Relaxed crystal structures

CaSb (P-62m), relaxed in r2SCAN:
{"group": "P-62m", "cell": {"a": 8.392, "c": 6.409}, "sites": [["Ca", "3f", 0.326, 0, 0], ["Ca", "3g", 0.6555, 0, 0.5], ["Sb", "2e", 0, 0, 0.2724], ["Sb", "4h", "1/3", "2/3", 0.2398]]}

CaGa (I41/amd), relaxed in r2SCAN:
{"group": "I4_1/amd", "origin": 2, "cell": {"a": 4.281, "c": 22.771}, "sites": [["Ca", "8e", 0, 0.25, 0.1783], ["Ga", "8e", 0, 0.25, 0.0326]]}

CaGa (Pnma), relaxed in r2SCAN:
{"group": "Pnma", "cell": {"a": 8.09, "b": 4.299, "c": 6.016}, "sites": [["Ca", "4c", 0.1781, 0.25, 0.1251], ["Ga", "4c", 0.0245, 0.25, 0.6156]]}

CaAl (Pnma), relaxed in r2SCAN:
{"group": "Pnma", "cell": {"a": 8.344, "b": 4.432, "c": 6.169}, "sites": [["Ca", "4c", 0.1784, 0.25, 0.1228], ["Al", "4c", 0.0253, 0.25, 0.6117]]}
